Relaxed surfaces of SbSc3Te2 (R-3m)

Miller indices refer to the conventional cell with roughly a = 4.1 Å, c = 30.6 Å. A slab's termination, or an adsorbate's site, needn't be the most stable one. Unless it was free, the lattice is the bulk crystal's, which may come from another functional.

A (01-12) slab with N added as an adsorbate (NSb6Sc18Te12), relaxed in RPBE with the first 24 atoms held:
37
Lattice="8.4313 0 0 0 10.6247 0 0 0 25.1736" pbc="T T F"
Te 0 2.205 6.245
Te 4.216 2.205 6.245
Sc 2.108 0.22 7.24
Sc 6.323 0.22 7.24
Sb 0 8.866 7.565
Sb 4.216 8.866 7.565
Sc 2.108 3.414 7.931
Sc 6.323 3.414 7.931
Sc 2.108 7.2 8.68
Sc 6.323 7.2 8.68
Te 0 5.078 9.305
Te 4.216 5.078 9.305
Te 2.108 1.318 9.904
Te 6.323 1.318 9.904
Sc 0 9.909 10.487
Sc 4.216 9.909 10.487
Sc 0 2.803 11.337
Sc 4.216 2.803 11.337
Sb 2.108 8.116 11.337
Sb 6.323 8.116 11.337
Sc 0 6.322 12.187
Sc 4.216 6.322 12.187
Te 2.108 4.289 12.77
Te 6.323 4.289 12.77
Te 0.073 0.563 13.311
Te 4.142 0.563 13.311
Sc 2.108 9.016 14.003
Sc 6.323 9.25 14.495
Sc 2.108 2.183 14.748
Sb 0.025 7.28 15.079
Sb 4.191 7.28 15.079
Sc 6.323 1.665 15.295
Sc 6.323 5.313 15.455
Sc 2.108 5.356 15.483
N 6.323 10.534 15.87
Te 0.059 3.432 16.499
Te 4.156 3.432 16.499
